Relaxed crystal structures

Rb2NaAlSb2 (Ibam), relaxed in r2SCAN+rVV10:
{"group": "Ibam", "cell": {"a": 7.179, "b": 16.203, "c": 7.018}, "sites": [["Rb", "8j", 0.2306, 0.1714, 0], ["Na", "4a", 0, 0, 0.25], ["Al", "4b", 0.5, 0, 0.25], ["Sb", "8j", 0.2056, 0.4062, 0]]}

K2AlHTe2 (Ibam), relaxed in r2SCAN+rVV10:
{"group": "Ibam", "cell": {"a": 10.075, "b": 12.703, "c": 6.641}, "sites": [["K", "8j", 0.141, 0.1035, 0], ["H", "4a", 0, 0, 0.25], ["Al", "4b", 0.5, 0, 0.25], ["Te", "8j", 0.1394, 0.3838, 0]]}

Cs2RbAlAs2 (Ibam), relaxed in r2SCAN+rVV10:
{"group": "Ibam", "cell": {"a": 7.967, "b": 15.683, "c": 6.77}, "sites": [["Cs", "8j", 0.2675, 0.1769, 0], ["Rb", "4a", 0, 0, 0.25], ["Al", "4b", 0.5, 0, 0.25], ["As", "8j", 0.1706, 0.415, 0]]}

Cs2AgAlAs2 (Ibam), relaxed in r2SCAN+rVV10:
{"group": "Ibam", "cell": {"a": 6.411, "b": 17.023, "c": 6.278}, "sites": [["Cs", "8j", 0.2154, 0.1757, 0], ["Ag", "4a", 0, 0, 0.25], ["Al", "4b", 0.5, 0, 0.25], ["As", "8j", 0.2113, 0.4155, 0]]}

Cs2AgAlP2 (Ibam), relaxed in r2SCAN+rVV10:
{"group": "Ibam", "cell": {"a": 6.22, "b": 16.968, "c": 6.088}, "sites": [["Cs", "8j", 0.2172, 0.1754, 0], ["Ag", "4a", 0, 0, 0.25], ["Al", "4b", 0.5, 0, 0.25], ["P", "8j", 0.2093, 0.419, 0]]}

Cs2LiAlP2 (Ibam), relaxed in r2SCAN+rVV10:
{"group": "Ibam", "cell": {"a": 6.274, "b": 16.486, "c": 6.168}, "sites": [["Cs", "8j", 0.2243, 0.1748, 0], ["Li", "4a", 0, 0, 0.25], ["Al", "4b", 0.5, 0, 0.25], ["P", "8j", 0.2186, 0.4229, 0]]}

Cs2KAlP2 (Ibam), relaxed in r2SCAN+rVV10:
{"group": "Ibam", "cell": {"a": 7.417, "b": 15.575, "c": 6.518}, "sites": [["Cs", "8j", 0.2529, 0.1774, 0], ["K", "4a", 0, 0, 0.25], ["Al", "4b", 0.5, 0, 0.25], ["P", "8j", 0.1754, 0.4175, 0]]}

Cs2LiAlSb2 (Ibam), relaxed in r2SCAN+rVV10:
{"group": "Ibam", "cell": {"a": 6.943, "b": 17.125, "c": 6.878}, "sites": [["Cs", "8j", 0.2302, 0.1744, 0], ["Li", "4a", 0, 0, 0.25], ["Al", "4b", 0.5, 0, 0.25], ["Sb", "8j", 0.2243, 0.4151, 0]]}

Cs2LiAlAs2 (Ibam), relaxed in PBEsol:
{"group": "Ibam", "cell": {"a": 6.436, "b": 16.64, "c": 6.345}, "sites": [["Cs", "8j", 0.2282, 0.1721, 0], ["Li", "4a", 0, 0, 0.25], ["Al", "4b", 0.5, 0, 0.25], ["As", "8j", 0.2228, 0.4194, 0]]}
